Relaxed structures from a DFT study of ZrCl4 adsorbed on Si(100)-(2×1), with one NH2 and one H on each dimer, and every NH2 on the same side of the row

They can include metastable forms and reference structures, such as a clean host or a free molecule. Learned potentials proposed many of the starting structures, and made any amorphous part.

A slab (Cl4H28N4Si56Zr), relaxed in r2SCAN+rVV10 with the first 32 atoms held:
93
Lattice="10.8715 0 0 0 10.8715 0 0 0 32" pbc="T T F"
H 0.806 0.806 5.006
H 6.239 0.804 5
H 1.912 1.912 5.006
H 7.35 1.914 5
H 3.524 3.524 5.006
H 8.957 3.522 5
H 4.63 4.63 5.006
H 10.068 4.632 5
H 0.804 6.239 5
H 6.242 6.242 5.006
H 7.348 7.348 5.006
H 1.914 7.35 5
H 3.522 8.957 5
H 8.959 8.959 5.006
H 4.632 10.068 5
H 10.066 10.066 5.006
Si 0 0 5.928
Si 5.436 0 5.928
Si 2.718 2.718 5.928
Si 8.154 2.718 5.928
Si 0 5.436 5.928
Si 5.436 5.436 5.928
Si 2.718 8.154 5.928
Si 8.154 8.154 5.928
Si 4.077 1.359 7.287
Si 9.513 1.359 7.287
Si 1.359 4.077 7.287
Si 6.795 4.077 7.287
Si 4.077 6.795 7.287
Si 9.513 6.795 7.287
Si 1.359 9.513 7.287
Si 6.795 9.513 7.287
Si 8.133 0.025 8.642
Si 5.461 2.696 8.644
Si 10.848 2.739 8.642
Si 8.175 5.412 8.644
Si 2.697 5.464 8.642
Si 0.024 8.136 8.646
Si 5.408 8.175 8.643
Si 2.736 10.848 8.646
Si 1.346 1.353 9.922
Si 4.082 4.085 9.917
Si 6.787 6.791 9.918
Si 9.52 9.526 9.922
Si 6.798 1.357 10.081
Si 9.515 4.074 10.08
Si 1.371 6.806 10.083
Si 4.067 9.502 10.083
Si 2.718 2.718 11.212
Si 8.153 8.156 11.214
Si 10.87 0.003 11.268
Si 5.438 5.434 11.256
Si 8.17 2.703 11.481
Si 0.015 5.441 11.463
Si 2.717 8.156 11.515
Si 5.432 10.857 11.465
Si 3.998 1.425 12.687
Si 1.442 4.006 12.706
Si 6.74 4.131 12.721
Si 9.448 6.875 12.687
Si 6.867 9.431 12.712
Si 9.584 1.29 12.766
Si 4.156 6.718 12.769
Si 1.283 9.591 12.769
Si 2.214 0.538 13.942
Si 4.958 3.174 13.923
Si 3.261 4.882 13.944
Si 7.7 5.912 13.921
Si 5.994 7.609 13.947
Si 10.337 8.657 13.942
Si 0.524 2.246 13.976
Si 8.631 10.35 13.978
H 5.299 2.733 15.306
H 8.138 5.571 15.306
H 2.61 0.258 15.352
H 10.618 8.26 15.352
N 0.315 2.755 15.625
N 8.132 10.562 15.629
N 2.851 5.25 15.659
H 1.915 5.649 15.718
N 5.633 8.008 15.666
Cl 2.608 8.276 15.743
H 5.255 8.951 15.738
H 7.439 0.394 15.848
H 10.497 3.464 15.834
H 2.804 4.385 16.197
H 6.499 8.03 16.204
H 0.309 2.053 16.352
H 8.836 10.543 16.354
Cl 5.724 5.136 17.015
Zr 4.035 6.834 17.093
Cl 2.447 5.966 18.644
Cl 4.909 8.413 18.65

A slab (Cl4H28N4Si56Zr), relaxed in r2SCAN+rVV10 with the first 32 atoms held:
93
Lattice="10.8715 0 0 0 10.8715 0 0 0 32" pbc="T T F"
H 0.806 0.806 5.006
H 6.239 0.804 5
H 1.912 1.912 5.006
H 7.35 1.914 5
H 3.524 3.524 5.006
H 8.957 3.522 5
H 4.63 4.63 5.006
H 10.068 4.632 5
H 0.804 6.239 5
H 6.242 6.242 5.006
H 7.348 7.348 5.006
H 1.914 7.35 5
H 3.522 8.957 5
H 8.959 8.959 5.006
H 4.632 10.068 5
H 10.066 10.066 5.006
Si 0 0 5.928
Si 5.436 0 5.928
Si 2.718 2.718 5.928
Si 8.154 2.718 5.928
Si 0 5.436 5.928
Si 5.436 5.436 5.928
Si 2.718 8.154 5.928
Si 8.154 8.154 5.928
Si 4.077 1.359 7.287
Si 9.513 1.359 7.287
Si 1.359 4.077 7.287
Si 6.795 4.077 7.287
Si 4.077 6.795 7.287
Si 9.513 6.795 7.287
Si 1.359 9.513 7.287
Si 6.795 9.513 7.287
Si 8.132 0.024 8.641
Si 5.459 2.696 8.644
Si 10.848 2.739 8.64
Si 8.174 5.415 8.646
Si 2.698 5.464 8.642
Si 0.024 8.135 8.646
Si 5.409 8.175 8.644
Si 2.74 10.846 8.646
Si 1.351 1.353 9.916
Si 4.081 4.085 9.917
Si 6.788 6.796 9.925
Si 9.517 9.522 9.922
Si 6.792 1.351 10.079
Si 9.515 4.077 10.077
Si 1.373 6.807 10.083
Si 4.07 9.501 10.087
Si 2.719 2.716 11.213
Si 8.15 8.164 11.228
Si 5.437 5.434 11.256
Si 0.007 10.867 11.254
Si 8.164 2.703 11.468
Si 0.015 5.442 11.462
Si 2.719 8.155 11.516
Si 5.435 10.852 11.476
Si 9.592 1.296 12.733
Si 3.993 1.421 12.69
Si 1.442 4.006 12.706
Si 6.738 4.126 12.718
Si 9.453 6.877 12.689
Si 6.878 9.443 12.742
Si 4.155 6.716 12.772
Si 1.286 9.592 12.768
Si 2.205 0.542 13.946
Si 4.957 3.169 13.922
Si 3.262 4.877 13.944
Si 7.703 5.905 13.913
Si 5.998 7.602 13.944
Si 10.341 8.659 13.944
Si 0.512 2.25 13.969
Si 8.671 10.388 13.983
H 5.301 2.731 15.305
H 8.127 5.569 15.305
H 2.601 0.259 15.355
H 10.626 8.262 15.354
N 0.266 2.767 15.61
N 8.419 10.85 15.632
N 2.843 5.237 15.66
H 1.907 5.636 15.717
N 5.66 7.965 15.679
Cl 2.637 8.273 15.721
H 10.523 3.557 15.766
H 5.34 8.923 15.804
H 7.812 0.749 15.87
H 2.793 4.37 16.194
H 6.509 7.875 16.233
H 0.048 2.048 16.288
H 8.443 10.167 16.374
Cl 5.701 5.108 17.035
Zr 4.019 6.818 17.093
Cl 2.412 5.993 18.64
Cl 4.93 8.388 18.644

A slab (Cl4H28N4Si56Zr), relaxed in r2SCAN+rVV10 with the first 32 atoms held:
93
Lattice="10.8715 0 0 0 10.8715 0 0 0 32" pbc="T T F"
H 0.806 0.806 5.006
H 6.239 0.804 5
H 1.912 1.912 5.006
H 7.35 1.914 5
H 3.524 3.524 5.006
H 8.957 3.522 5
H 4.63 4.63 5.006
H 10.068 4.632 5
H 0.804 6.239 5
H 6.242 6.242 5.006
H 7.348 7.348 5.006
H 1.914 7.35 5
H 3.522 8.957 5
H 8.959 8.959 5.006
H 4.632 10.068 5
H 10.066 10.066 5.006
Si 0 0 5.928
Si 5.436 0 5.928
Si 2.718 2.718 5.928
Si 8.154 2.718 5.928
Si 0 5.436 5.928
Si 5.436 5.436 5.928
Si 2.718 8.154 5.928
Si 8.154 8.154 5.928
Si 4.077 1.359 7.287
Si 9.513 1.359 7.287
Si 1.359 4.077 7.287
Si 6.795 4.077 7.287
Si 4.077 6.795 7.287
Si 9.513 6.795 7.287
Si 1.359 9.513 7.287
Si 6.795 9.513 7.287
Si 8.129 0.023 8.647
Si 5.459 2.683 8.64
Si 10.849 2.743 8.645
Si 8.182 5.419 8.643
Si 2.693 5.458 8.643
Si 0.01 8.133 8.646
Si 5.415 8.179 8.645
Si 2.747 10.854 8.642
Si 1.367 1.365 9.916
Si 4.069 4.058 9.905
Si 6.809 6.808 9.92
Si 9.497 9.51 9.933
Si 6.792 1.353 10.091
Si 9.513 4.083 10.085
Si 1.347 6.792 10.076
Si 4.089 9.525 10.082
Si 5.47 5.394 11.186
Si 0.021 10.858 11.217
Si 2.715 2.722 11.253
Si 8.131 8.172 11.284
Si 2.718 8.157 11.447
Si 8.157 2.715 11.476
Si 10.867 5.439 11.496
Si 5.444 10.868 11.514
Si 4.154 6.679 12.607
Si 9.607 1.278 12.68
Si 4.003 1.438 12.739
Si 6.727 4.145 12.732
Si 9.432 6.878 12.745
Si 1.305 9.584 12.717
Si 1.426 4.007 12.753
Si 6.871 9.466 12.828
Si 2.204 0.515 13.939
Si 3.236 4.963 13.943
Si 5.887 7.595 13.904
Si 10.394 8.661 13.948
Si 0.466 2.223 13.969
Si 4.928 3.235 13.955
Si 7.652 5.928 13.969
Si 8.731 10.412 14.007
H 2.585 0.118 15.332
H 8.053 5.542 15.347
H 10.81 8.283 15.333
H 5.295 2.864 15.355
H 4.566 8.82 15.429
N 10.719 2.684 15.512
N 2.913 5.59 15.549
N 5.043 7.922 15.514
N 8.586 0.157 15.624
H 4.307 7.197 15.591
H 7.86 0.849 15.772
H 1.969 5.891 15.756
H 10.143 1.988 15.976
H 0.449 3.151 16.174
H 3.301 5.093 16.341
H 8.511 10.34 16.364
Cl 5.686 10.328 17.165
Cl 5.81 5.59 17.268
Cl 8.472 8.028 17.44
Zr 6.12 7.971 17.54
Cl 5.256 8.002 19.713

A slab (H28N4Si56), relaxed in r2SCAN+rVV10 with the first 32 atoms held:
88
Lattice="10.8715 0 0 0 10.8715 0 0 0 28" pbc="T T F"
H 0.806 0.806 5.006
H 6.239 0.804 5
H 1.912 1.912 5.006
H 7.35 1.914 5
H 3.524 3.524 5.006
H 8.957 3.522 5
H 4.63 4.63 5.006
H 10.068 4.632 5
H 0.804 6.239 5
H 6.242 6.242 5.006
H 7.348 7.348 5.006
H 1.914 7.35 5
H 3.522 8.957 5
H 8.959 8.959 5.006
H 4.632 10.068 5
H 10.066 10.066 5.006
Si 0 0 5.928
Si 5.436 0 5.928
Si 2.718 2.718 5.928
Si 8.154 2.718 5.928
Si 0 5.436 5.928
Si 5.436 5.436 5.928
Si 2.718 8.154 5.928
Si 8.154 8.154 5.928
Si 4.077 1.359 7.287
Si 9.513 1.359 7.287
Si 1.359 4.077 7.287
Si 6.795 4.077 7.287
Si 4.077 6.795 7.287
Si 9.513 6.795 7.287
Si 1.359 9.513 7.287
Si 6.795 9.513 7.287
Si 8.131 0.024 8.645
Si 5.462 2.695 8.642
Si 10.849 2.741 8.644
Si 8.176 5.412 8.642
Si 2.695 5.459 8.644
Si 0.022 8.135 8.644
Si 5.413 8.176 8.643
Si 2.738 10.85 8.644
Si 1.354 1.357 9.923
Si 4.08 4.076 9.916
Si 6.795 6.793 9.917
Si 9.514 9.517 9.925
Si 6.799 1.362 10.084
Si 9.51 4.074 10.082
Si 1.357 6.797 10.081
Si 4.075 9.513 10.079
Si 2.728 2.71 11.23
Si 5.443 5.429 11.236
Si 8.158 8.147 11.233
Si 10.867 0.006 11.253
Si 8.166 2.71 11.49
Si 0 5.433 11.476
Si 2.72 8.152 11.48
Si 5.443 10.865 11.473
Si 4.017 1.428 12.72
Si 1.441 4.002 12.707
Si 6.727 4.144 12.726
Si 4.148 6.712 12.719
Si 9.44 6.862 12.728
Si 6.862 9.423 12.715
Si 1.287 9.582 12.73
Si 9.586 1.283 12.763
Si 2.22 0.507 13.934
Si 4.921 3.233 13.929
Si 7.64 5.947 13.941
Si 10.366 8.655 13.943
Si 0.531 2.233 13.967
Si 3.196 4.948 13.96
Si 5.917 7.643 13.965
Si 8.637 10.338 13.966
H 2.592 0.136 15.339
H 5.3 2.848 15.328
H 8.019 5.571 15.341
H 10.73 8.29 15.348
N 2.654 5.467 15.52
N 0.3 2.77 15.617
N 5.396 7.971 15.598
N 8.117 10.577 15.619
H 4.514 8.461 15.683
H 7.352 0.353 15.764
H 10.496 3.51 15.759
H 2.117 4.797 16.057
H 3.327 5.943 16.106
H 6.081 8.427 16.188
H 0.167 2.06 16.324
H 8.832 10.75 16.312
